Relaxed structures from a DFT study of Al(iPr-amd)(CH3)2 adsorbed on Al/Co-terminated CoAl(110)

They can include metastable forms and reference structures, such as a clean host or a free molecule. Learned potentials proposed many of the starting structures, and made any amorphous part.

A slab (Al57C10Co56H23N2), relaxed in rev-vdW-DF2 with the first 56 atoms held:
148
Lattice="13.9062 0 0 -4.6354 11.472 0 0 0 25" pbc="T T F"
Al 0 0 6
Al 6.953 0 6
Co 4.635 0.819 6
Co 11.589 0.819 6
Al 2.318 1.639 6
Al 9.271 1.639 6
Co 0 2.458 6
Co 6.953 2.458 6
Al 4.635 3.278 6
Al 11.589 3.278 6
Co 2.318 4.097 6
Co 9.271 4.097 6
Al 0 4.917 6
Al 6.953 4.917 6
Co -2.318 5.736 6
Co 4.635 5.736 6
Al 2.318 6.555 6
Al 9.271 6.555 6
Co 0 7.375 6
Co 6.953 7.375 6
Al -2.318 8.194 6
Al 4.635 8.194 6
Co 2.318 9.014 6
Co 9.271 9.014 6
Al 0 9.833 6
Al 6.953 9.833 6
Co -2.318 10.653 6
Co 4.635 10.653 6
Al 3.477 0 8.007
Al 10.43 0 8.007
Co 1.159 0.819 8.007
Co 8.112 0.819 8.007
Al 5.794 1.639 8.007
Al 12.747 1.639 8.007
Co 3.477 2.458 8.007
Co 10.43 2.458 8.007
Al 1.159 3.278 8.007
Al 8.112 3.278 8.007
Co -1.159 4.097 8.007
Co 5.794 4.097 8.007
Al 3.477 4.917 8.007
Al 10.43 4.917 8.007
Co 1.159 5.736 8.007
Co 8.112 5.736 8.007
Al -1.159 6.555 8.007
Al 5.794 6.555 8.007
Co 3.477 7.375 8.007
Co 10.43 7.375 8.007
Al 1.159 8.194 8.007
Al 8.112 8.194 8.007
Co -1.159 9.014 8.007
Co 5.794 9.014 8.007
Al -3.477 9.833 8.007
Al 3.477 9.833 8.007
Co 1.159 10.653 8.007
Co 8.112 10.653 8.007
Co 4.638 0.825 9.984
Co 11.6 0.837 10.038
Al 2.311 1.639 10.024
Al 9.28 1.644 10.036
Co -0.006 2.444 10.018
Co 6.957 2.453 9.98
Al 4.646 3.283 10.009
Co 2.32 4.092 9.992
Co 9.28 4.087 9.997
Al -0.006 4.92 10.01
Al 6.949 4.921 10.002
Co -2.315 5.731 9.988
Co 4.635 5.734 9.989
Al 2.316 6.556 10.014
Al 9.271 6.563 10.009
Co 0 7.37 9.998
Co 6.949 7.373 9.987
Al -2.317 8.192 10.008
Al 4.631 8.188 10.01
Co 2.322 9.013 9.994
Co 9.269 9.024 9.995
Al 0.008 9.824 10.013
Al 6.944 9.822 9.993
Co -2.327 10.669 10.001
Co 4.628 10.652 9.978
Al 2.317 11.469 10.007
Al 0.019 0.008 10.068
Al 11.576 3.268 10.054
Co 8.094 0.803 11.928
Co 3.498 2.461 11.919
Co 5.803 4.108 11.937
Co 1.157 5.744 11.941
Co 8.107 5.728 11.921
Co 3.478 7.37 11.939
Co 10.442 7.387 11.938
Co -1.161 8.981 11.932
Co 5.787 8.989 11.925
Co 1.189 10.649 11.938
Co 8.082 10.559 11.928
Al 8.084 3.307 12.041
Co -1.184 4.071 11.97
Al -1.095 11.41 12.034
Al 5.767 11.438 12.016
Co 1.292 0.864 12.119
Al 5.805 1.642 12.103
Al 1.114 3.337 12.052
Al 3.484 4.926 12.1
Al 10.422 4.955 12.061
Al 5.794 6.549 12.141
Al 8.113 8.145 12.12
Al 1.161 8.196 12.136
Al -3.462 9.835 12.105
Al 3.484 9.815 12.139
Al 12.813 1.553 12.172
Co 10.39 2.438 12.16
Al -1.159 6.53 12.151
H 3.338 2.034 13.715
H 7.639 10.87 13.778
N 1.333 1.57 14.046
Al 11.816 3.113 14.038
H 8.927 1.636 14.179
C 9.657 2.465 14.165
N 12.913 1.368 14.271
H 9.111 3.384 14.446
C 2.679 1.915 14.626
C 7.861 11.436 14.739
C 0.276 1.669 14.813
H -1.401 11.282 14.78
H 2.172 4.024 14.938
H -3.991 10.66 14.881
H 10.329 0.161 14.959
H 10.25 2.225 15.08
H 3.859 3.585 15.254
C 3.281 0.734 15.379
C 2.818 3.245 15.372
H 8.637 9.57 15.432
C 8.962 10.621 15.424
H 11.03 5.056 15.484
H 4.341 0.942 15.592
C 11.831 4.308 15.617
C 6.577 11.37 15.552
H -1.131 4.869 15.689
H 6.43 10.338 15.905
H 2.77 0.546 16.335
C 0.285 2.057 16.27
H 11.258 0.557 16.435
H 0.316 3.152 16.371
H 2.613 3.168 16.447
H 9.125 10.925 16.469
H 11.651 3.797 16.578
H -0.649 1.724 16.735
H 1.131 1.637 16.823

A slab (Al57C10Co56H23N2), relaxed in rev-vdW-DF2 with the first 56 atoms held:
148
Lattice="13.9062 0 0 -4.6354 11.472 0 0 0 25" pbc="T T F"
Al 0 0 6
Al 6.953 0 6
Co 4.635 0.819 6
Co 11.589 0.819 6
Al 2.318 1.639 6
Al 9.271 1.639 6
Co 0 2.458 6
Co 6.953 2.458 6
Al 4.635 3.278 6
Al 11.589 3.278 6
Co 2.318 4.097 6
Co 9.271 4.097 6
Al 0 4.917 6
Al 6.953 4.917 6
Co -2.318 5.736 6
Co 4.635 5.736 6
Al 2.318 6.555 6
Al 9.271 6.555 6
Co 0 7.375 6
Co 6.953 7.375 6
Al -2.318 8.194 6
Al 4.635 8.194 6
Co 2.318 9.014 6
Co 9.271 9.014 6
Al 0 9.833 6
Al 6.953 9.833 6
Co -2.318 10.653 6
Co 4.635 10.653 6
Al 3.477 0 8.007
Al 10.43 0 8.007
Co 1.159 0.819 8.007
Co 8.112 0.819 8.007
Al 5.794 1.639 8.007
Al 12.747 1.639 8.007
Co 3.477 2.458 8.007
Co 10.43 2.458 8.007
Al 1.159 3.278 8.007
Al 8.112 3.278 8.007
Co -1.159 4.097 8.007
Co 5.794 4.097 8.007
Al 3.477 4.917 8.007
Al 10.43 4.917 8.007
Co 1.159 5.736 8.007
Co 8.112 5.736 8.007
Al -1.159 6.555 8.007
Al 5.794 6.555 8.007
Co 3.477 7.375 8.007
Co 10.43 7.375 8.007
Al 1.159 8.194 8.007
Al 8.112 8.194 8.007
Co -1.159 9.014 8.007
Co 5.794 9.014 8.007
Al -3.477 9.833 8.007
Al 3.477 9.833 8.007
Co 1.159 10.653 8.007
Co 8.112 10.653 8.007
Al 0.002 0.003 10.015
Co 4.635 0.817 9.991
Co 11.59 0.82 9.995
Al 2.318 1.639 10.016
Al 9.271 1.635 10.013
Co 0.001 2.462 9.995
Co 6.95 2.458 9.988
Al 4.632 3.273 10.01
Al 11.592 3.277 10.014
Co 2.316 4.097 9.987
Co 9.264 4.109 10.003
Al 0 4.919 10.015
Al 6.956 4.917 10.043
Co -2.317 5.741 9.989
Co 4.637 5.733 9.985
Al 2.316 6.556 10.013
Al 9.27 6.555 10.037
Co 0 7.375 9.993
Co 6.961 7.361 10.005
Al -2.312 8.199 10.013
Al 4.632 8.195 10.016
Co 2.317 9.011 9.994
Co 9.276 9.015 9.987
Al -0.001 9.832 10.016
Al 6.953 9.837 10.014
Co -2.318 10.654 9.993
Co 4.635 10.652 9.996
Al 2.316 11.469 10.016
Co 1.16 0.826 11.94
Co 8.11 0.811 11.941
Co 3.476 2.458 11.94
Co 10.429 2.46 11.933
Co -1.152 4.099 11.941
Co 5.769 4.076 11.939
Co 1.159 5.738 11.938
Co 3.465 7.373 11.943
Co 10.453 7.394 11.933
Co -1.157 9.018 11.943
Co 5.793 9.014 11.94
Co 1.156 10.648 11.941
Co 8.114 10.665 11.94
Al 3.476 0.002 12.136
Al 10.43 0.004 12.13
Al 5.786 1.623 12.124
Al 12.747 1.645 12.136
Al 1.162 3.28 12.13
Al 8.109 3.252 12.073
Al 3.466 4.915 12.098
Al 10.457 4.909 12.083
Co 8.118 5.744 12.062
Al -1.148 6.559 12.133
Al 5.765 6.556 12.084
Al 1.155 8.194 12.137
Al 8.115 8.228 12.069
Al -3.471 9.848 12.133
Al 3.471 9.831 12.127
H 7.575 5.57 13.796
H 8.837 6.781 14.522
H 9.152 5.008 14.63
C 8.378 5.786 14.579
H 6.036 8.601 14.635
H 3.881 7.407 14.887
H 7.738 2.466 14.966
H 5.245 2.381 15.144
H 3.443 3.663 15.07
H 2.953 5.382 15.059
H 4.873 9.614 15.521
C 3.507 4.615 15.617
C 5.461 8.686 15.575
H 7.208 1.02 15.847
C 4.935 5.016 15.817
N 5.386 6.283 15.837
C 4.552 7.478 15.773
C 7.245 2.118 15.887
C 5.843 2.706 16.022
N 5.95 4.159 16.009
Al 7.174 5.642 16.187
H 6.172 8.777 16.413
H 3.01 4.48 16.591
H 7.868 2.412 16.748
H 3.08 8.565 16.947
C 3.692 7.654 17.029
H 3.01 6.806 17.185
H 5.109 1.09 17.279
C 5.164 2.189 17.295
H 4.141 2.575 17.401
C 7.991 6.021 17.93
H 4.335 7.746 17.919
H 8.366 7.055 17.987
H 8.85 5.361 18.134
H 5.74 2.496 18.182
H 7.268 5.886 18.75

A slab (Al57C10Co56H23N2), relaxed in rev-vdW-DF2 with the first 56 atoms held:
148
Lattice="13.9062 0 0 -4.6354 11.472 0 0 0 25" pbc="T T F"
Al 0 0 6
Al 6.953 0 6
Co 4.635 0.819 6
Co 11.589 0.819 6
Al 2.318 1.639 6
Al 9.271 1.639 6
Co 0 2.458 6
Co 6.953 2.458 6
Al 4.635 3.278 6
Al 11.589 3.278 6
Co 2.318 4.097 6
Co 9.271 4.097 6
Al 0 4.917 6
Al 6.953 4.917 6
Co -2.318 5.736 6
Co 4.635 5.736 6
Al 2.318 6.555 6
Al 9.271 6.555 6
Co 0 7.375 6
Co 6.953 7.375 6
Al -2.318 8.194 6
Al 4.635 8.194 6
Co 2.318 9.014 6
Co 9.271 9.014 6
Al 0 9.833 6
Al 6.953 9.833 6
Co -2.318 10.653 6
Co 4.635 10.653 6
Al 3.477 0 8.007
Al 10.43 0 8.007
Co 1.159 0.819 8.007
Co 8.112 0.819 8.007
Al 5.794 1.639 8.007
Al 12.747 1.639 8.007
Co 3.477 2.458 8.007
Co 10.43 2.458 8.007
Al 1.159 3.278 8.007
Al 8.112 3.278 8.007
Co -1.159 4.097 8.007
Co 5.794 4.097 8.007
Al 3.477 4.917 8.007
Al 10.43 4.917 8.007
Co 1.159 5.736 8.007
Co 8.112 5.736 8.007
Al -1.159 6.555 8.007
Al 5.794 6.555 8.007
Co 3.477 7.375 8.007
Co 10.43 7.375 8.007
Al 1.159 8.194 8.007
Al 8.112 8.194 8.007
Co -1.159 9.014 8.007
Co 5.794 9.014 8.007
Al -3.477 9.833 8.007
Al 3.477 9.833 8.007
Co 1.159 10.653 8.007
Co 8.112 10.653 8.007
Al 0.002 0.001 9.997
Co 4.662 0.815 10.031
Co 11.588 0.823 9.979
Al 2.309 1.64 9.997
Al 9.267 1.636 10.042
Co -0.003 2.46 9.982
Al 4.637 3.279 10.016
Al 11.596 3.283 10.001
Co 2.312 4.092 9.985
Co 9.28 4.097 9.976
Al -0.004 4.912 10.003
Al 6.957 4.923 10.008
Co -2.32 5.739 9.986
Co 4.64 5.734 9.987
Al 2.32 6.544 10.004
Al 9.273 6.561 10.004
Co -0.01 7.381 9.989
Co 6.958 7.379 9.986
Al -2.321 8.191 10.018
Al 4.638 8.192 10.002
Co 2.305 9.028 9.994
Co 9.275 9.014 9.989
Al 0.005 9.836 10.007
Al 6.957 9.829 10.009
Co -2.309 10.637 9.985
Co 4.608 10.675 10.031
Co 6.956 2.415 10.086
Al 2.31 11.47 10.142
Co 1.14 0.813 11.922
Co 3.443 2.47 11.918
Co 10.477 2.481 11.925
Co -1.159 4.1 11.935
Co 5.781 4.146 11.933
Co 1.14 5.7 11.928
Co 8.133 5.765 11.931
Co 3.505 7.355 11.924
Co 10.416 7.375 11.931
Co 5.781 9.016 11.927
Co 8.14 10.661 11.925
Al 3.414 0.055 12.022
Al 8.137 3.342 12.015
Al 1.213 8.081 12.049
Co -1.119 9.027 11.986
Al 5.859 11.456 12.027
Al 12.772 1.648 12.105
Al 1.141 3.263 12.131
Al 3.45 4.927 12.085
Al 10.443 4.933 12.119
Al -1.158 6.544 12.098
Al 5.815 6.579 12.114
Al 8.106 8.213 12.133
Al -3.471 9.84 12.101
Al 3.442 9.774 12.069
Co 1.029 10.503 12.168
Co 8.221 0.877 12.309
Al 5.734 1.666 12.27
H -1.176 9.006 13.596
C -0.168 9.711 13.715
C 7.781 1.783 14.134
H 5.461 4.256 14.097
N 6.295 1.716 14.203
N 8.31 0.48 14.272
Al 1.861 11.196 14.298
H 3.594 2.262 14.366
H 0.381 9.029 14.39
H -0.634 10.457 14.388
H 5.23 9.628 14.53
H 6.747 11.461 14.511
H 8.069 3.901 14.557
H 10.856 1.667 14.717
H 9.528 2.931 14.715
C 8.447 2.921 14.876
C 10.777 0.66 15.142
C 5.552 3.966 15.171
C 9.349 0.125 15.296
C 4.111 1.949 15.296
C 5.558 2.437 15.291
H 4.03 0.856 15.374
C 4.798 10.078 15.44
H 6.446 4.457 15.571
H 3.824 9.609 15.626
H 4.676 4.389 15.685
H 8.253 2.817 15.961
H 11.255 0.674 16.136
H 3.566 2.391 16.142
H 8.93 0.541 16.233
C 1.529 10.556 16.154
H 6.022 2.153 16.256
H 1.7 9.475 16.277
H 5.464 9.828 16.28
H 0.497 10.746 16.488
H 2.198 11.071 16.864

A slab (Al57C10Co56H23N2), relaxed in rev-vdW-DF2 with the first 56 atoms held:
148
Lattice="13.9062 0 0 -4.6354 11.472 0 0 0 25" pbc="T T F"
Al 0 0 6
Al 6.953 0 6
Co 4.635 0.819 6
Co 11.589 0.819 6
Al 2.318 1.639 6
Al 9.271 1.639 6
Co 0 2.458 6
Co 6.953 2.458 6
Al 4.635 3.278 6
Al 11.589 3.278 6
Co 2.318 4.097 6
Co 9.271 4.097 6
Al 0 4.917 6
Al 6.953 4.917 6
Co -2.318 5.736 6
Co 4.635 5.736 6
Al 2.318 6.555 6
Al 9.271 6.555 6
Co 0 7.375 6
Co 6.953 7.375 6
Al -2.318 8.194 6
Al 4.635 8.194 6
Co 2.318 9.014 6
Co 9.271 9.014 6
Al 0 9.833 6
Al 6.953 9.833 6
Co -2.318 10.653 6
Co 4.635 10.653 6
Al 3.477 0 8.007
Al 10.43 0 8.007
Co 1.159 0.819 8.007
Co 8.112 0.819 8.007
Al 5.794 1.639 8.007
Al 12.747 1.639 8.007
Co 3.477 2.458 8.007
Co 10.43 2.458 8.007
Al 1.159 3.278 8.007
Al 8.112 3.278 8.007
Co -1.159 4.097 8.007
Co 5.794 4.097 8.007
Al 3.477 4.917 8.007
Al 10.43 4.917 8.007
Co 1.159 5.736 8.007
Co 8.112 5.736 8.007
Al -1.159 6.555 8.007
Al 5.794 6.555 8.007
Co 3.477 7.375 8.007
Co 10.43 7.375 8.007
Al 1.159 8.194 8.007
Al 8.112 8.194 8.007
Co -1.159 9.014 8.007
Co 5.794 9.014 8.007
Al -3.477 9.833 8.007
Al 3.477 9.833 8.007
Co 1.159 10.653 8.007
Co 8.112 10.653 8.007
Al 6.957 0.003 10.012
Al 13.903 0.001 10.012
Co 4.639 0.818 9.99
Co 11.587 0.818 9.994
Al 2.317 1.642 10.012
Al 9.271 1.64 10.014
Co -0.003 2.459 9.992
Co 6.954 2.461 9.99
Al 4.637 3.282 10.014
Al 11.586 3.277 10.016
Co 2.32 4.098 9.992
Co 9.27 4.097 9.993
Al 0 4.914 10.012
Al 6.953 4.918 10.017
Co 4.636 5.74 9.995
Co 11.585 5.736 9.989
Al 2.321 6.556 10.013
Al 9.266 6.551 10.012
Co -0.008 7.386 10.005
Co 6.953 7.376 9.992
Al -2.315 8.195 10.037
Al 4.637 8.196 10.014
Co 2.317 9.019 9.99
Co 9.27 9.01 9.987
Al -0.003 9.831 10.045
Al 6.952 9.833 10.013
Co -2.307 10.64 10.004
Co 4.636 10.654 9.99
Co 1.155 0.827 11.931
Co 8.115 0.825 11.936
Co 3.476 2.469 11.938
Co 10.426 2.455 11.941
Co -1.162 4.092 11.942
Co 5.793 4.106 11.941
Co 1.159 5.738 11.932
Co 8.11 5.735 11.943
Co 3.482 7.376 11.94
Co 10.405 7.359 11.931
Co 5.797 9.016 11.938
Co 1.184 10.67 11.946
Co 8.101 10.655 11.937
Al 3.476 0.029 12.089
Al 10.426 0.002 12.134
Al 12.744 1.639 12.132
Al 5.798 1.659 12.109
Al 1.155 3.283 12.113
Al 8.11 3.28 12.135
Al 3.476 4.923 12.132
Al 10.424 4.906 12.134
Al -1.157 6.526 12.084
Al 5.797 6.559 12.136
Al 1.182 8.189 12.084
Al 8.102 8.192 12.125
Co -1.173 9.011 12.064
Al -3.507 9.848 12.072
Al 3.494 9.834 12.116
H -1.115 9.517 13.814
H -2.194 8.105 14.457
C -1.271 8.686 14.583
H 1.482 10.767 14.586
H -0.399 8.025 14.674
H 3.247 2.569 14.905
H 9.285 9.53 14.94
H 0.113 0.546 15.008
H 5.195 1.577 14.981
H 1.497 2.301 15.127
H 7.308 0.326 15.411
C 1.695 11.308 15.527
C 2.486 2.143 15.577
H 7.851 10.207 15.741
C 2.745 0.689 15.809
C 5.232 0.852 15.822
C 8.941 10.086 15.826
N 3.967 0.137 15.894
C -4.273 11.442 15.925
N -2.833 11.217 15.963
Al -1.462 9.877 16.199
H 1.767 10.569 16.343
H 2.526 2.694 16.53
H 9.154 9.481 16.723
H 6.504 2.142 17.026
H 12.684 0.904 17.082
C 5.534 1.628 17.109
C -0.137 0.743 17.15
H 0.344 1.726 17.24
H 4.766 2.385 17.317
C -1.25 9.014 17.948
H 5.578 0.938 17.966
H 0.074 0.172 18.068
H -1.977 8.199 18.095
H -0.248 8.571 18.065
H -1.39 9.735 18.769

A slab (Al57C10Co56H23N2), relaxed in rev-vdW-DF2 with the first 56 atoms held:
148
Lattice="13.9062 0 0 -4.6354 11.472 0 0 0 25" pbc="T T F"
Al 0 0 6
Al 6.953 0 6
Co 4.635 0.819 6
Co 11.589 0.819 6
Al 2.318 1.639 6
Al 9.271 1.639 6
Co 0 2.458 6
Co 6.953 2.458 6
Al 4.635 3.278 6
Al 11.589 3.278 6
Co 2.318 4.097 6
Co 9.271 4.097 6
Al 0 4.917 6
Al 6.953 4.917 6
Co -2.318 5.736 6
Co 4.635 5.736 6
Al 2.318 6.555 6
Al 9.271 6.555 6
Co 0 7.375 6
Co 6.953 7.375 6
Al -2.318 8.194 6
Al 4.635 8.194 6
Co 2.318 9.014 6
Co 9.271 9.014 6
Al 0 9.833 6
Al 6.953 9.833 6
Co -2.318 10.653 6
Co 4.635 10.653 6
Al 3.477 0 8.007
Al 10.43 0 8.007
Co 1.159 0.819 8.007
Co 8.112 0.819 8.007
Al 5.794 1.639 8.007
Al 12.747 1.639 8.007
Co 3.477 2.458 8.007
Co 10.43 2.458 8.007
Al 1.159 3.278 8.007
Al 8.112 3.278 8.007
Co -1.159 4.097 8.007
Co 5.794 4.097 8.007
Al 3.477 4.917 8.007
Al 10.43 4.917 8.007
Co 1.159 5.736 8.007
Co 8.112 5.736 8.007
Al -1.159 6.555 8.007
Al 5.794 6.555 8.007
Co 3.477 7.375 8.007
Co 10.43 7.375 8.007
Al 1.159 8.194 8.007
Al 8.112 8.194 8.007
Co -1.159 9.014 8.007
Co 5.794 9.014 8.007
Al -3.477 9.833 8.007
Al 3.477 9.833 8.007
Co 1.159 10.653 8.007
Co 8.112 10.653 8.007
Al 6.958 0 10.007
Co 4.639 0.828 9.982
Co 11.589 0.813 9.99
Al 2.323 1.638 10.011
Al 9.271 1.638 10.011
Co -0.005 2.459 9.986
Co 6.955 2.457 9.99
Al 4.639 3.284 10.004
Al 11.58 3.267 10.016
Co 2.309 4.123 10.006
Co 9.27 4.094 9.992
Al 0.006 4.927 10.037
Al 6.95 4.914 10.018
Co 4.627 5.741 9.986
Co 11.589 5.724 9.992
Al 9.268 6.55 10.009
Co 0.017 7.38 10.04
Co 6.955 7.371 9.995
Al -2.32 8.195 10.017
Al 4.649 8.203 9.981
Co 2.308 8.999 10.009
Co 9.271 9.008 9.992
Al 0.005 9.836 10.009
Al 6.957 9.829 10.02
Co -2.316 10.65 9.992
Co 4.641 10.652 9.992
Al 9.27 11.466 10.007
Al 2.298 6.552 10.08
Co 1.15 0.793 11.931
Co 8.126 0.82 11.936
Co 10.414 2.439 11.943
Co 3.51 2.483 11.931
Co -1.162 4.066 11.933
Co 5.783 4.081 11.934
Co 8.118 5.735 11.938
Co 3.565 7.415 11.921
Co 10.405 7.355 11.939
Co -1.131 9.024 11.94
Co 5.79 8.992 11.931
Co 8.125 10.645 11.939
Co 1.167 10.654 11.915
Al 1.199 3.218 12.025
Al -1.207 6.579 12.044
Al 3.479 0.035 12.076
Al 5.811 1.628 12.132
Al 12.737 1.614 12.108
Al 8.104 3.277 12.136
Al 10.419 4.897 12.122
Al 3.48 4.959 12.129
Co 1.088 5.679 12.147
Al 5.805 6.528 12.13
Al 8.105 8.188 12.135
Al -3.473 9.814 12.108
Al 3.474 9.843 12.088
Al 5.8 11.458 12.124
Al 1.236 8.166 12.342
H -0.54 4.107 13.739
H -1.105 9.076 13.984
N 0.561 5.815 14.109
Al 3.476 7.744 14.322
H 1.198 10.061 14.29
N 1.325 8.012 14.393
H 1.653 3.37 14.669
C -0.146 4.611 14.671
H 5.427 9.308 14.791
C 0.827 6.821 14.919
C 0.821 9.301 15.014
C -0.701 9.369 14.985
H 3.989 10.319 14.982
H 3.311 5.194 15.117
H -1.958 5.757 15.087
C 4.389 9.312 15.18
H -1.044 10.395 15.19
C 0.777 3.576 15.307
H 4.929 5.882 15.302
H 0.227 2.63 15.433
H 11.831 4.014 15.392
C 3.853 6.108 15.408
C -1.413 4.889 15.488
H -1.173 8.697 15.717
H 1.153 3.884 16.293
H 4.461 9.186 16.275
C 0.708 6.727 16.42
C 1.336 9.728 16.397
H 3.673 6.283 16.485
H 1.271 10.826 16.456
H -1.228 5.047 16.558
H 2.383 9.454 16.56
H 0.766 5.696 16.77
H -0.232 7.163 16.79
H 1.536 7.279 16.873
H 0.726 9.323 17.216
